Relaxed point defects in Sm2CuLiO2Se2 (P-4m2)

Each is one defect in a periodic cell, named by the atoms that it adds and removes. Nearby atoms may have rearranged, and its site needn't be the most stable one. Unless it was free, the lattice is the bulk crystal's, which may come from another functional.

One O vacancy (Cu8Li8O15Se16Sm16, charge +1, atomic moments summing to 0.4 μB), relaxed in r2SCAN:
63
Lattice="-7.9263 -7.9263 0 7.9263 -7.9263 0 0 -7.9263 8.7786" pbc="T T T"
O 0.003 -11.88 0.013
O 0.003 -3.971 0.012
O -1.921 -1.923 -0.001
Sm -3.964 -9.9 1.15
Sm -3.964 -5.951 1.15
Sm 3.97 -5.95 1.15
Sm 0.003 -13.778 1.239
Sm 0.003 -9.892 1.17
Sm 3.969 -9.9 1.151
Sm 0.003 -5.96 1.169
Sm 0.004 -2.074 1.237
Se -1.942 -15.851 2.816
Se 1.949 -15.851 2.826
Se -5.945 -11.895 2.869
Se -1.975 -11.878 2.867
Se 1.982 -11.88 2.87
Se 5.953 -11.899 2.867
Se -1.988 -7.924 2.863
Se 1.994 -7.923 2.866
Cu 1.966 -17.827 4.375
Li -3.928 -15.851 4.36
Li 0.002 -15.852 4.395
Cu -5.95 -13.888 4.42
Cu -1.961 -13.876 4.357
Cu 1.966 -13.876 4.375
Li -3.96 -11.89 4.385
Li 0.005 -11.863 4.409
Li 3.967 -11.888 4.385
Cu -1.975 -9.89 4.412
Cu 1.976 -9.888 4.419
Cu 5.965 -9.9 4.356
Li -3.985 -7.926 4.363
Li 0.002 -7.925 4.376
Cu -1.975 -5.961 4.414
Li 0.005 -3.987 4.409
Se -0.001 -17.842 5.905
Se -3.947 -13.876 5.894
Se -0.001 -13.863 5.904
Se 3.956 -13.87 5.898
Se -3.97 -9.909 5.898
Se 0 -9.873 5.943
Se 3.98 -9.9 5.894
Se 0 -5.975 5.943
Sm -5.848 -15.851 7.535
Sm 5.85 -15.852 7.534
Sm -1.967 -19.818 7.623
Sm 1.98 -19.818 7.622
Sm -1.961 -15.852 7.605
Sm 1.969 -15.852 7.605
Sm -1.968 -11.884 7.623
Sm 1.981 -11.885 7.621
O -1.92 -21.854 8.777
O -1.979 -17.834 8.776
O 1.985 -17.834 8.775
O -3.953 -15.851 8.757
O 0.002 -15.852 8.775
O 3.956 -15.852 8.755
O -5.998 -13.926 8.771
O -1.98 -13.869 8.776
O 1.985 -13.87 8.775
O -3.961 -11.888 8.774
O 3.966 -11.888 8.773
O 1.928 -9.851 8.771

One Se vacancy (Cu8Li8O16Se15Sm16, charge +2), loosely relaxed in r2SCAN:
63
Lattice="-7.9263 -7.9263 0 7.9263 -7.9263 0 0 -7.9263 8.7786" pbc="T T T"
O -3.953 -11.879 0.034
O -0.002 -11.873 0.005
O 3.95 -11.877 0.032
O -5.933 -9.903 0.041
O -1.99 -9.912 0.037
O 1.99 -9.914 0.042
O 5.936 -9.904 0.039
O -3.975 -7.936 0.03
O 3.973 -7.935 0.034
O 5.936 -5.944 -0.001
O -0.002 -0.014 0.004
Sm 0.001 -13.87 1.134
Sm -3.937 -5.946 1.143
Sm 0 -5.944 1.116
Sm -3.958 -9.903 1.216
Sm -0.003 -9.873 1.156
Sm 3.964 -9.906 1.219
Sm 3.938 -5.945 1.151
Sm 0.003 -2.013 1.156
Se -1.97 -15.866 2.885
Se 1.967 -15.849 2.882
Se -5.95 -11.887 2.875
Se -1.971 -11.879 2.883
Se 1.968 -11.889 2.881
Se 5.948 -11.889 2.875
Se -1.979 -7.922 2.877
Se 1.973 -7.925 2.877
Cu -2.346 -13.871 4.102
Cu 2.343 -13.869 4.115
Li 0 -15.908 4.306
Li -0.001 -11.834 4.304
Li -0.001 -19.793 4.405
Cu 1.98 -17.841 4.405
Cu -5.925 -13.87 4.406
Cu 5.915 -13.869 4.406
Li -3.991 -11.841 4.409
Li 3.99 -11.844 4.407
Cu -1.992 -9.893 4.41
Cu 1.979 -9.899 4.407
Cu 5.935 -9.923 4.412
Li -3.937 -7.97 4.409
Li 3.934 -7.975 4.409
Li -0.002 -7.95 4.406
Se -0.004 -17.728 5.912
Se -3.877 -13.871 5.914
Se 3.876 -13.868 5.919
Se -0.006 -10.016 5.916
Se -3.971 -9.908 5.932
Se 3.956 -9.909 5.932
Se -0.003 -5.946 5.908
Sm -1.976 -19.809 7.642
Sm 1.977 -19.808 7.641
Sm -5.946 -15.858 7.644
Sm 5.949 -15.857 7.642
Sm -2.043 -15.91 7.656
Sm 2.046 -15.911 7.657
Sm -2.044 -11.834 7.651
Sm 2.045 -11.833 7.654
O -0.001 -15.833 8.7
O -1.968 -13.87 8.708
O 1.973 -13.871 8.709
O -0.002 -11.905 8.703
O -5.933 -13.869 8.774

One Se vacancy (Cu8Li8O16Se15Sm16, charge -2), loosely relaxed in r2SCAN:
63
Lattice="-7.9263 -7.9263 0 7.9263 -7.9263 0 0 -7.9263 8.7786" pbc="T T T"
O -1.96 -13.87 0.022
O 1.958 -13.87 0.021
Sm -3.96 -9.901 1.125
Sm 0.001 -9.896 1.109
Sm 3.969 -9.913 1.121
Sm 0.004 -5.945 1.113
Sm 0.002 -1.986 1.113
Sm 0.002 -13.871 1.205
Sm -3.985 -5.945 1.154
Sm 3.987 -5.944 1.157
Se -1.984 -15.868 2.82
Se 1.979 -15.842 2.834
Se -5.96 -11.87 2.822
Se -1.983 -11.878 2.822
Se 1.982 -11.893 2.833
Se 5.958 -11.874 2.822
Se -1.968 -7.946 2.821
Se 1.967 -7.948 2.821
Cu -1.913 -5.945 4.263
Cu 1.906 -5.944 4.257
Li -0.001 -19.782 4.375
Cu -1.977 -17.788 4.37
Cu 1.964 -17.776 4.36
Li -3.933 -15.801 4.37
Li 3.939 -15.797 4.372
Li -3.934 -11.942 4.374
Li 3.939 -11.946 4.375
Cu -1.976 -9.956 4.372
Cu 1.965 -9.962 4.362
Li 0 -7.957 4.375
Li -0.016 -15.549 4.548
Li -0.01 -12.19 4.551
Cu -1.826 -13.865 5.116
Cu 1.805 -13.875 5.133
Se -0.004 -17.784 5.874
Se -4.237 -13.876 5.92
Se 4.228 -13.873 5.922
Se -0.002 -9.951 5.875
Se -3.97 -9.904 5.864
Se 3.955 -9.905 5.865
Se -0.002 -5.941 5.875
Sm -1.969 -19.826 7.608
Sm 1.967 -19.82 7.609
Sm -5.961 -15.844 7.609
Sm -1.998 -15.808 7.564
Sm 2.008 -15.812 7.563
Sm 5.958 -15.843 7.612
Sm -1.998 -11.936 7.558
Sm 2.006 -11.933 7.561
O -1.982 -17.818 8.724
O 1.984 -17.822 8.734
O -3.977 -15.837 8.747
O 0.002 -15.814 8.689
O -3.975 -11.904 8.748
O 0.001 -11.924 8.693
O -1.978 -9.927 8.723
O 1.984 -9.919 8.731
O -0.004 -19.82 8.769
O 3.975 -15.844 8.757
O -1.993 -13.871 8.768
O 2.005 -13.871 8.77
O 3.974 -11.895 8.755
O -0.003 -7.92 8.768

One Se vacancy (Cu8Li8O16Se15Sm16, charge +1, atomic moments summing to 0.3 μB), relaxed in r2SCAN:
63
Lattice="-7.9263 -7.9263 0 7.9263 -7.9263 0 0 -7.9263 8.7786" pbc="T T T"
O -3.956 -11.883 0.016
O -0.001 -11.879 0.001
O 3.956 -11.879 0.016
O -5.937 -9.906 0.022
O -1.989 -9.908 0.021
O 1.989 -9.909 0.024
O 5.938 -9.907 0.02
O -3.971 -7.935 0.016
O 3.971 -7.932 0.015
O 5.941 -5.945 -0.001
O 0 -0.011 0
Sm 0 -5.945 1.119
Sm 0.001 -13.873 1.157
Sm -3.962 -9.908 1.2
Sm -0.001 -9.89 1.161
Sm 3.966 -9.906 1.2
Sm -3.954 -5.945 1.152
Sm 3.953 -5.945 1.158
Sm 0.001 -1.998 1.162
Se -1.965 -15.856 2.881
Se 1.967 -15.84 2.879
Se -5.951 -11.888 2.869
Se -1.97 -11.887 2.878
Se 1.966 -11.9 2.877
Se 5.948 -11.89 2.869
Se -1.98 -7.922 2.869
Se 1.976 -7.924 2.869
Cu -2.167 -13.87 4.234
Cu 2.148 -13.869 4.262
Li -0.001 -19.794 4.402
Cu -1.977 -17.83 4.402
Cu 1.967 -17.822 4.394
Li 0 -15.727 4.42
Cu -5.94 -13.87 4.397
Cu 5.932 -13.869 4.401
Li -0.003 -12.015 4.418
Li -3.977 -11.863 4.393
Li 3.974 -11.87 4.392
Cu -1.98 -9.911 4.398
Cu 1.967 -9.919 4.393
Li 3.95 -7.951 4.393
Li -3.952 -7.943 4.394
Li -0.001 -7.947 4.4
Se -0.003 -17.749 5.905
Se -3.908 -13.868 5.907
Se 3.909 -13.866 5.913
Se -0.006 -9.991 5.901
Se -3.968 -9.906 5.913
Se 3.958 -9.909 5.912
Se -0.002 -5.945 5.909
Sm -1.975 -19.811 7.628
Sm 1.978 -19.809 7.627
Sm -5.947 -15.86 7.624
Sm -2.022 -15.886 7.625
Sm 2.026 -15.889 7.628
Sm 5.952 -15.857 7.627
Sm -2.021 -11.856 7.625
Sm 2.025 -11.854 7.626
O -0.002 -15.839 8.713
O -1.975 -13.871 8.722
O 1.98 -13.871 8.722
O -0.001 -11.901 8.714
O -5.939 -13.872 8.769

One Se vacancy (Cu8Li8O16Se15Sm16, charge -1, atomic moments summing to 0.5 μB), loosely relaxed in r2SCAN:
63
Lattice="-7.9263 -7.9263 0 7.9263 -7.9263 0 0 -7.9263 8.7786" pbc="T T T"
O -0.002 -15.85 0.002
O -1.969 -13.871 0.018
O 1.971 -13.871 0.012
O -0.002 -11.892 0.001
Sm -3.956 -9.907 1.145
Sm -0.003 -9.901 1.125
Sm 3.967 -9.908 1.143
Sm -3.966 -5.945 1.144
Sm 0.001 -5.943 1.101
Sm 3.968 -5.945 1.149
Sm -0.001 -1.991 1.123
Sm 0.003 -13.871 1.205
Se -5.958 -11.885 2.837
Se 5.956 -11.889 2.841
Se -1.971 -7.922 2.84
Se 1.968 -7.928 2.836
Se -1.983 -15.833 2.868
Se 1.977 -15.815 2.88
Se -1.983 -11.905 2.868
Se 1.977 -11.929 2.88
Cu 1.948 -5.944 4.342
Li 0 -19.804 4.38
Cu -1.977 -17.806 4.366
Cu 1.967 -17.799 4.353
Li -3.95 -15.82 4.374
Li 3.952 -15.814 4.377
Li -3.95 -11.921 4.375
Li 3.952 -11.926 4.378
Cu -1.977 -9.933 4.368
Cu 1.967 -9.942 4.353
Li 0 -7.937 4.377
Cu -1.956 -5.944 4.354
Li -0.012 -15.683 4.49
Li -0.011 -12.057 4.493
Cu 1.771 -13.871 4.829
Cu -1.775 -13.868 4.862
Se -0.002 -17.807 5.883
Se -4.082 -13.871 5.914
Se 4.071 -13.87 5.922
Se -3.972 -9.904 5.872
Se -0.001 -9.927 5.885
Se 3.954 -9.906 5.872
Se -0.001 -5.946 5.902
Sm -1.973 -19.822 7.62
Sm 1.975 -19.818 7.621
Sm -5.95 -15.851 7.624
Sm -1.999 -15.831 7.566
Sm 2.004 -15.834 7.568
Sm 5.952 -15.847 7.621
Sm -2 -11.913 7.565
Sm 2.005 -11.907 7.567
O -1.983 -17.821 8.744
O -0.001 -15.828 8.696
O -1.982 -13.872 8.737
O 1.991 -13.87 8.738
O -0.001 -11.913 8.694
O -1.984 -9.922 8.746
O 1.982 -17.823 8.753
O -3.966 -15.85 8.763
O 3.966 -15.85 8.763
O -3.968 -11.891 8.763
O 3.968 -11.891 8.763
O 1.985 -9.92 8.755

One Se vacancy (Cu8Li8O16Se15Sm16, charge -3, atomic moments summing to 0.4 μB), loosely relaxed in r2SCAN:
63
Lattice="-7.9263 -7.9263 0 7.9263 -7.9263 0 0 -7.9263 8.7786" pbc="T T T"
O -1.912 -13.87 0.002
O 0.045 -7.935 0.018
O 0.045 -3.952 0.019
O 2.072 -5.944 0.124
Sm -3.912 -9.887 1.084
Sm 0.039 -9.935 1.125
Sm 4.014 -9.927 1.084
Sm -3.934 -5.944 1.095
Sm 0.038 -5.944 1.132
Sm 0.04 -1.951 1.124
Sm 0.052 -13.869 1.168
Sm 4.055 -5.945 1.18
Se -1.972 -15.945 2.765
Se 1.97 -15.87 2.791
Se -5.92 -11.864 2.831
Se 1.971 -11.871 2.79
Se 5.937 -11.919 2.834
Se -1.973 -11.803 2.767
Se 2.007 -7.953 2.832
Se -1.987 -7.904 2.832
Cu -5.945 -9.867 4.345
Cu 1.981 -9.948 4.347
Li 0.014 -7.916 4.336
Cu 1.958 -5.944 4.256
Li 0.013 -3.972 4.334
Li -3.877 -15.839 4.362
Li 3.874 -15.751 4.361
Li -0.031 -15.732 4.442
Cu 5.927 -13.873 4.393
Li -0.03 -12.009 4.444
Li 3.873 -11.99 4.362
Li -3.878 -11.903 4.361
Cu -1.965 -9.891 4.365
Cu 5.959 -9.928 4.365
Cu -1.841 -13.872 4.98
Se -3.955 -9.878 5.85
Se 0.019 -17.883 5.861
Se -4.141 -13.869 5.87
Se 0.019 -9.854 5.862
Se 3.972 -9.936 5.852
Se 0.012 -5.941 5.855
Se 4.045 -13.869 5.959
Cu 0.203 -13.871 6.093
Sm -1.858 -15.806 7.515
Sm -1.858 -11.935 7.515
Sm -1.952 -19.836 7.573
Sm 2.017 -19.814 7.56
Sm -5.91 -15.85 7.559
Sm 2.014 -15.771 7.597
Sm 5.974 -15.829 7.572
Sm 2.015 -11.97 7.597
O 0.036 -19.831 8.729
O -1.93 -17.822 8.684
O 2.015 -17.848 8.717
O -7.89 -15.833 8.728
O -3.918 -15.83 8.696
O -5.925 -13.869 8.745
O -1.934 -13.871 8.735
O -3.917 -11.909 8.696
O -1.93 -9.918 8.684
O 2.015 -9.892 8.717
O -3.896 -19.822 8.765
O 4.031 -15.845 8.765

One Li vacancy (Cu8Li7O16Se16Sm16, charge -1), loosely relaxed in r2SCAN:
63
Lattice="-7.9263 -7.9263 0 7.9263 -7.9263 0 0 -7.9263 8.7786" pbc="T T T"
O -1.974 -13.871 0
O 0 -11.898 0.023
O -5.946 -9.898 0.001
O -0.004 -7.926 0.006
O 0.001 -3.946 0.025
Sm 3.97 -5.947 1.149
Sm 0.003 -13.894 1.193
Sm -3.963 -9.894 1.152
Sm 0.005 -9.908 1.161
Sm 3.971 -9.894 1.152
Sm -3.964 -5.953 1.154
Sm 0.002 -5.942 1.155
Sm -0.002 -1.949 1.192
Se -1.999 -15.846 2.84
Se 1.998 -15.85 2.836
Se -5.947 -11.882 2.873
Se -1.981 -11.887 2.873
Se 1.981 -11.888 2.871
Se 5.945 -11.884 2.873
Se -1.976 -7.923 2.868
Se 1.977 -7.922 2.868
Li -0.001 -19.793 4.408
Cu -1.922 -17.766 4.392
Cu 1.91 -17.762 4.394
Li -3.942 -15.85 4.372
Li 3.942 -15.849 4.369
Cu -5.945 -13.864 4.395
Cu -1.922 -13.931 4.395
Cu 1.912 -13.936 4.396
Cu 5.937 -13.865 4.396
Li -3.964 -11.887 4.389
Li 0 -11.907 4.406
Li 3.963 -11.887 4.389
Cu -1.989 -9.908 4.396
Cu 1.981 -9.908 4.394
Li 0.001 -7.924 4.39
Se -0.007 -17.851 5.935
Se -3.964 -13.869 5.901
Se 3.954 -13.87 5.899
Se -0.004 -13.849 5.935
Se -3.972 -9.903 5.897
Se -0.004 -9.901 5.906
Se 3.963 -9.905 5.899
Se -0.004 -5.948 5.907
Sm -1.967 -19.809 7.628
Sm 1.973 -19.808 7.622
Sm 1.948 -15.851 7.587
Sm -5.937 -15.849 7.613
Sm -1.948 -15.846 7.58
Sm 5.949 -15.848 7.62
Sm -1.965 -11.891 7.63
Sm 1.976 -11.889 7.628
O -3.948 -15.849 8.748
O 3.948 -15.848 8.745
O -3.963 -19.809 8.774
O -1.974 -17.825 8.776
O 1.982 -17.83 8.776
O 5.949 -17.826 8.777
O -5.944 -13.871 8.776
O -1.977 -13.872 8.777
O 1.981 -13.872 8.775
O -3.965 -11.886 8.774
O 0.004 -7.921 8.769

One Sm vacancy (Cu8Li8O16Se16Sm15, charge -3), loosely relaxed in r2SCAN:
63
Lattice="-7.9263 -7.9263 0 7.9263 -7.9263 0 0 -7.9263 8.7786" pbc="T T T"
O -3.98 -11.866 0.023
O 3.984 -11.868 0.024
O -5.923 -9.927 0.035
O -1.999 -9.886 0.028
O 2.004 -9.888 0.033
O 5.927 -9.929 0.031
O -3.942 -7.947 0.025
O 0.001 -7.93 0.015
O 3.946 -7.95 0.023
O -1.984 -5.943 0.014
O 1.99 -5.944 0.016
O 0.001 -3.956 0.015
Sm 4.046 -5.945 1.145
Sm 0 -9.985 1.156
Sm -3.96 -9.908 1.19
Sm 3.965 -9.908 1.193
Sm -4.035 -5.944 1.152
Sm 0.003 -5.943 1.156
Sm 0.001 -1.906 1.161
Se -2.024 -15.886 2.855
Se 2.024 -15.892 2.855
Se -5.957 -11.906 2.892
Se -2.025 -11.856 2.852
Se 2.025 -11.851 2.854
Se 5.958 -11.909 2.899
Se -1.969 -7.908 2.896
Se 1.97 -7.911 2.889
Li -0.001 -15.802 4.286
Cu -2.01 -13.869 4.327
Cu 2.001 -13.872 4.321
Li -0.001 -11.935 4.284
Li 0.004 -19.799 4.413
Cu -5.937 -13.872 4.422
Cu 5.932 -13.872 4.44
Li -3.961 -11.877 4.393
Li 3.96 -11.874 4.395
Cu -5.925 -9.886 4.381
Cu -2.008 -9.931 4.377
Cu 2.001 -9.93 4.379
Cu 5.918 -9.885 4.378
Li -3.967 -7.943 4.396
Li 0.004 -7.943 4.409
Li 3.964 -7.94 4.394
Se -0.003 -17.78 5.863
Se -3.919 -13.871 5.885
Se -0.003 -13.867 5.872
Se 3.906 -13.87 5.883
Se -0.004 -9.959 5.861
Se -3.968 -9.914 5.934
Se 3.958 -9.904 5.933
Se 0.002 -5.947 5.902
Sm -1.936 -19.852 7.668
Sm 1.944 -19.854 7.671
Sm -1.987 -15.861 7.653
Sm 1.995 -15.864 7.655
Sm -5.979 -15.815 7.67
Sm 5.99 -15.817 7.668
Sm -1.986 -11.877 7.652
Sm 1.997 -11.875 7.656
O -5.79 -13.872 8.649
O 5.795 -13.872 8.634
O 0.002 -19.659 8.652
O 0.004 -8.086 8.651

One Cu vacancy (Cu7Li8O16Se16Sm16, charge -1), loosely relaxed in r2SCAN:
63
Lattice="-7.9263 -7.9263 0 7.9263 -7.9263 0 0 -7.9263 8.7786" pbc="T T T"
O -1.962 -13.869 0.032
O -3.967 -11.888 0.012
O 0.005 -7.919 0.014
O 3.957 -7.92 0.01
O -1.991 -5.942 0.037
O 1.986 -5.942 0.025
O 0.007 -3.966 0.012
Sm -3.973 -9.888 1.148
Sm 0.02 -9.918 1.144
Sm 3.953 -9.922 1.148
Sm 0.015 -1.963 1.146
Sm 0.024 -13.868 1.16
Sm -3.982 -5.945 1.159
Sm -0.004 -5.946 1.174
Sm 3.977 -5.939 1.17
Se 1.981 -15.893 2.793
Se 1.981 -11.848 2.794
Se -1.969 -15.848 2.873
Se -5.943 -11.894 2.87
Se -1.968 -11.89 2.873
Se 5.934 -11.891 2.874
Se -1.99 -7.924 2.875
Se 1.985 -7.915 2.871
Cu 1.977 -17.803 4.377
Li -3.956 -15.856 4.387
Li 0.084 -15.768 4.388
Li 3.884 -15.77 4.385
Cu -1.957 -13.869 4.405
Cu 5.915 -13.87 4.407
Li 0.084 -11.968 4.387
Li 3.884 -11.967 4.388
Li -3.955 -11.883 4.386
Li 7.922 -11.883 4.386
Cu -1.984 -9.905 4.392
Cu 1.978 -9.933 4.377
Cu 5.94 -9.907 4.392
Li -0.003 -7.93 4.387
Cu 1.979 -5.942 4.39
Se -0.002 -17.822 5.889
Se -3.976 -13.869 5.899
Se -3.969 -9.894 5.89
Se -0.001 -9.916 5.893
Se 3.957 -9.916 5.895
Se 0.009 -5.944 5.898
Se -0.037 -13.864 5.976
Se 3.997 -13.869 5.977
Sm -1.993 -19.827 7.622
Sm 1.984 -19.806 7.598
Sm -5.938 -15.858 7.598
Sm -1.958 -15.833 7.623
Sm 1.979 -15.828 7.613
Sm 5.937 -15.839 7.624
Sm -1.963 -11.904 7.624
Sm 1.988 -11.91 7.612
O 1.987 -17.819 8.732
O -5.941 -13.869 8.747
O 1.984 -9.919 8.735
O 0.004 -19.819 8.755
O -1.978 -17.831 8.773
O -3.963 -15.845 8.754
O -3.967 -11.895 8.755
O -1.979 -9.908 8.773
O 0.007 -7.916 8.755

One interstitial O atom (Cu8Li8O17Se16Sm16, charge -2), loosely relaxed in r2SCAN:
65
Lattice="-7.9263 -7.9263 0 7.9263 -7.9263 0 0 -7.9263 8.7786" pbc="T T T"
O 0.001 -7.934 0.094
O -1.993 -5.945 0.106
O 2.005 -5.944 0.113
O 0.003 -3.955 0.096
Sm -3.959 -9.905 1.121
Sm 3.972 -9.9 1.121
Sm 0.004 -13.875 1.189
Sm 0.003 -9.921 1.171
Sm -3.984 -5.947 1.174
Sm 0.006 -5.948 1.23
Sm 3.998 -5.948 1.178
Sm 0.002 -1.961 1.174
Se -2.12 -16.051 2.79
Se 2.122 -16.046 2.789
Se -2.121 -11.688 2.785
Se 2.122 -11.696 2.784
Se -5.958 -11.909 2.911
Se 5.963 -11.914 2.913
Se -1.963 -7.909 2.91
Se 1.966 -7.911 2.909
O -0.003 -13.871 3.382
Cu -2.046 -13.869 3.97
Cu 2.045 -13.87 3.97
Li -0.001 -15.504 4.261
Li -0.001 -12.237 4.26
Li 0.003 -19.798 4.424
Cu -5.914 -13.873 4.443
Li 3.96 -11.855 4.397
Li -3.957 -11.849 4.399
Li -3.965 -7.963 4.398
Li 3.967 -7.968 4.398
Li 0.003 -7.946 4.422
Cu -1.987 -17.86 4.459
Cu 1.979 -17.853 4.459
Cu 5.914 -13.874 4.456
Cu -1.987 -9.884 4.458
Cu 1.977 -9.891 4.458
Se -3.838 -13.871 5.834
Se 3.842 -13.872 5.836
Se -0.003 -17.776 5.896
Se -0.004 -9.963 5.896
Se 0.003 -5.947 5.925
Se -3.966 -9.906 5.96
Se 3.96 -9.913 5.957
Se 0.006 -13.868 6.29
Sm -1.974 -19.808 7.619
Sm 1.984 -19.807 7.617
Sm -5.944 -15.864 7.623
Sm 5.952 -15.862 7.622
Sm -1.94 -15.814 7.647
Sm 1.953 -15.814 7.649
Sm -1.94 -11.931 7.644
Sm 1.954 -11.931 7.643
O -1.966 -17.826 8.75
O -3.958 -15.837 8.748
O 3.963 -15.832 8.749
O -5.917 -13.871 8.745
O 5.932 -13.871 8.747
O -1.964 -9.92 8.748
O 0.002 -19.793 8.761
O 1.977 -17.827 8.751
O -3.957 -11.902 8.751
O 3.962 -11.908 8.753
O 1.973 -9.921 8.751
O 0.001 -7.949 8.758

One interstitial O atom (Cu8Li8O17Se16Sm16, charge -1, atomic moments summing to 0.9 μB), relaxed in r2SCAN:
65
Lattice="-7.9263 -7.9263 0 7.9263 -7.9263 0 0 -7.9263 8.7786" pbc="T T T"
O 0.001 -7.937 0.075
O -1.995 -5.945 0.084
O 1.993 -5.945 0.069
O 0.001 -3.953 0.075
Sm 0 -13.871 1.14
Sm -3.962 -9.912 1.143
Sm 3.965 -9.905 1.141
Sm 0.001 -9.918 1.182
Sm -3.976 -5.945 1.173
Sm 0.002 -5.945 1.216
Sm 3.977 -5.946 1.166
Sm 0.001 -1.971 1.183
Se -2.1 -15.987 2.818
Se 2.109 -16.01 2.808
Se -2.1 -11.757 2.817
Se 2.112 -11.735 2.807
Se -5.958 -11.908 2.898
Se 5.959 -11.906 2.902
Se -1.967 -7.916 2.901
Se 1.97 -7.911 2.896
O 0.025 -13.87 3.388
Cu 1.921 -13.871 4.103
Li 0.018 -15.605 4.238
Cu -1.854 -13.871 4.179
Li 0.019 -12.136 4.237
Li 0.001 -19.802 4.417
Cu 1.982 -17.858 4.44
Cu -1.986 -17.848 4.438
Cu -5.922 -13.873 4.442
Cu 5.908 -13.873 4.448
Li -3.971 -11.852 4.398
Li 3.975 -11.843 4.398
Cu -1.985 -9.897 4.438
Cu 1.981 -9.885 4.438
Li -3.951 -7.975 4.397
Li 3.955 -7.966 4.399
Li 0.001 -7.94 4.414
Se -3.846 -13.871 5.83
Se 3.821 -13.871 5.816
Se -0.001 -17.778 5.886
Se 0 -9.959 5.889
Se 3.961 -9.908 5.95
Se -0.005 -5.946 5.919
Se -3.964 -9.912 5.95
Se -0.032 -13.868 6.219
Sm -1.976 -19.801 7.609
Sm 1.987 -19.802 7.609
Sm -5.939 -15.866 7.61
Sm 5.952 -15.868 7.61
Sm -1.949 -15.826 7.644
Sm 1.956 -15.829 7.637
Sm -1.948 -11.917 7.643
Sm 1.954 -11.912 7.636
O -5.919 -13.871 8.74
O 5.925 -13.871 8.736
O 0.002 -19.79 8.755
O -1.971 -17.83 8.768
O 1.977 -17.828 8.764
O -3.96 -15.845 8.76
O 3.961 -15.84 8.753
O -3.959 -11.897 8.759
O 3.96 -11.902 8.753
O -1.97 -9.913 8.769
O 1.976 -9.915 8.766
O 0.003 -7.951 8.757

One interstitial O atom (Cu8Li8O17Se16Sm16, charge -3, atomic moments summing to 0.5 μB), loosely relaxed in r2SCAN:
65
Lattice="-7.9263 -7.9263 0 7.9263 -7.9263 0 0 -7.9263 8.7786" pbc="T T T"
O 5.934 -5.946 0.009
O 0.004 -7.932 0.089
O -1.983 -5.946 0.132
O 1.996 -5.947 0.123
O 0.004 -3.959 0.091
Sm -3.974 -9.915 1.132
Sm 3.953 -9.904 1.137
Sm 0.019 -13.871 1.192
Sm 0.009 -9.922 1.169
Sm -3.999 -5.945 1.222
Sm 0.007 -5.945 1.242
Sm 3.985 -5.945 1.195
Sm 0.01 -1.969 1.169
Se 2.062 -16.18 2.771
Se -2.115 -16.039 2.813
Se -2.115 -11.704 2.81
Se 2.062 -11.573 2.772
Se -5.956 -11.931 2.925
Se 5.98 -11.87 2.897
Se -1.945 -7.952 2.897
Se 1.969 -7.897 2.923
O 0.078 -13.869 3.366
Cu 2.228 -13.874 3.722
Cu -2.019 -13.869 3.895
Li 3.93 -15.814 4.349
Li 0.065 -15.473 4.269
Cu 5.822 -13.872 4.349
Li 0.065 -12.268 4.269
Li 3.93 -11.929 4.349
Li -0.007 -19.792 4.427
Cu -5.911 -13.874 4.445
Li -3.958 -11.863 4.412
Li 3.967 -7.951 4.411
Li -0.007 -7.948 4.427
Cu -1.982 -17.858 4.477
Cu 1.958 -17.875 4.505
Cu -1.984 -9.885 4.476
Cu 1.954 -9.872 4.506
Se -0.014 -17.78 5.924
Se -3.863 -13.867 5.859
Se -0.02 -9.953 5.928
Se -0.029 -5.942 5.913
Se 3.897 -13.87 5.965
Se -3.966 -9.884 5.955
Se 3.961 -9.926 5.952
Se -0.005 -13.867 6.288
Sm -1.984 -19.822 7.625
Sm 1.988 -19.816 7.606
Sm -5.941 -15.853 7.606
Sm 1.959 -15.801 7.636
Sm 5.941 -15.847 7.623
Sm 1.957 -11.945 7.638
Sm -1.949 -15.802 7.657
Sm -1.949 -11.94 7.661
O -1.973 -17.826 8.75
O 1.975 -17.818 8.723
O -5.93 -13.872 8.746
O 1.974 -9.925 8.722
O 0.004 -19.795 8.755
O -3.966 -15.854 8.754
O 3.954 -15.835 8.777
O -3.965 -11.888 8.756
O 3.954 -11.908 8.775
O -1.974 -9.916 8.753
O 0.002 -7.946 8.755

One interstitial Se atom (Cu8Li8O16Se17Sm16, charge -2), loosely relaxed in r2SCAN:
65
Lattice="-7.9263 -7.9263 0 7.9263 -7.9263 0 0 -7.9263 8.7786" pbc="T T T"
O -2.024 -9.877 0.035
O 1.953 -9.879 0.03
O 5.941 -9.881 0.005
Sm -0.023 -13.806 1.067
Sm -4.04 -9.884 1.08
Sm -0.022 -5.953 1.067
Sm 3.927 -5.955 1.062
Sm -3.999 -5.881 1.059
Sm -0.001 -1.958 1.104
Sm -0.038 -9.876 1.179
Sm 3.947 -9.878 1.167
Se 1.958 -14.982 2.694
Se 1.954 -4.702 2.657
Se -1.956 -15.805 2.813
Se -2.065 -11.867 2.817
Se 5.969 -11.872 2.816
Se -2.061 -7.881 2.815
Se 1.951 -11.683 2.912
Se 1.952 -8.032 2.899
Se -5.972 -9.84 3.326
Cu 5.923 -9.873 4.245
Li 0.24 -15.897 4.283
Li 3.677 -15.903 4.283
Li -3.941 -15.823 4.338
Cu -2.019 -13.828 4.327
Li -7.681 -11.767 4.286
Li -4.259 -11.76 4.285
Li -0.083 -11.841 4.341
Li 3.987 -11.845 4.34
Cu -2.024 -9.871 4.26
Li -0.079 -7.9 4.34
Cu -2.01 -5.918 4.329
Cu 1.944 -9.856 4.525
Cu 1.946 -13.608 4.628
Cu 1.946 -6.104 4.58
Cu 1.947 -17.821 5.504
Se -3.941 -13.837 5.882
Se -0.096 -13.83 5.889
Se 3.996 -13.833 5.888
Se -0.092 -9.87 5.885
Se 3.993 -9.87 5.881
Se -0.085 -5.914 5.885
Se -0.307 -17.799 6.03
Se -3.725 -9.874 6.041
Sm -5.974 -15.81 7.521
Sm 1.952 -11.877 7.523
Sm -2.018 -19.765 7.594
Sm 1.953 -19.755 7.604
Sm 1.956 -15.859 7.606
Sm -2.02 -15.847 7.592
Sm 5.935 -15.834 7.592
Sm -1.995 -11.852 7.584
O 1.951 -13.869 8.606
O -5.976 -13.82 8.61
O -0.032 -15.86 8.747
O -4.022 -15.822 8.719
O -2.008 -13.851 8.698
O 5.919 -13.834 8.701
O -0.009 -11.861 8.716
O 3.907 -11.864 8.715
O 1.941 -9.88 8.673
O -0.003 -7.898 8.722
O 3.938 -19.752 8.751
O -0.031 -19.749 8.751
O 3.939 -15.86 8.75
